Relaxed crystal structures

Ti2VNi12Al (P-6m2), relaxed in r2SCAN:
{"group": "P-6m2", "cell": {"a": 5.019, "c": 8.161}, "sites": [["Ti", "2g", 0, 0, 0.251], ["V", "1c", "1/3", "2/3", 0], ["Ni", "3j", 0.828, 0.172, 0], ["Ni", "3k", 0.1721, 0.8279, 0.5], ["Ni", "6n", 0.4982, 0.5018, 0.2467], ["Al", "1f", "2/3", "1/3", 0.5]]}

Ti3Ni4 (R-3), relaxed in r2SCAN:
{"group": "R-3", "cell": {"a": 11.158, "c": 5.004}, "sites": [["Ti", "18f", 0.0427, 0.2193, 0.2181], ["Ni", "3a", 0, 0, 0], ["Ni", "3b", 0, 0, 0.5], ["Ni", "18f", 0.0524, 0.2649, 0.7072]]}
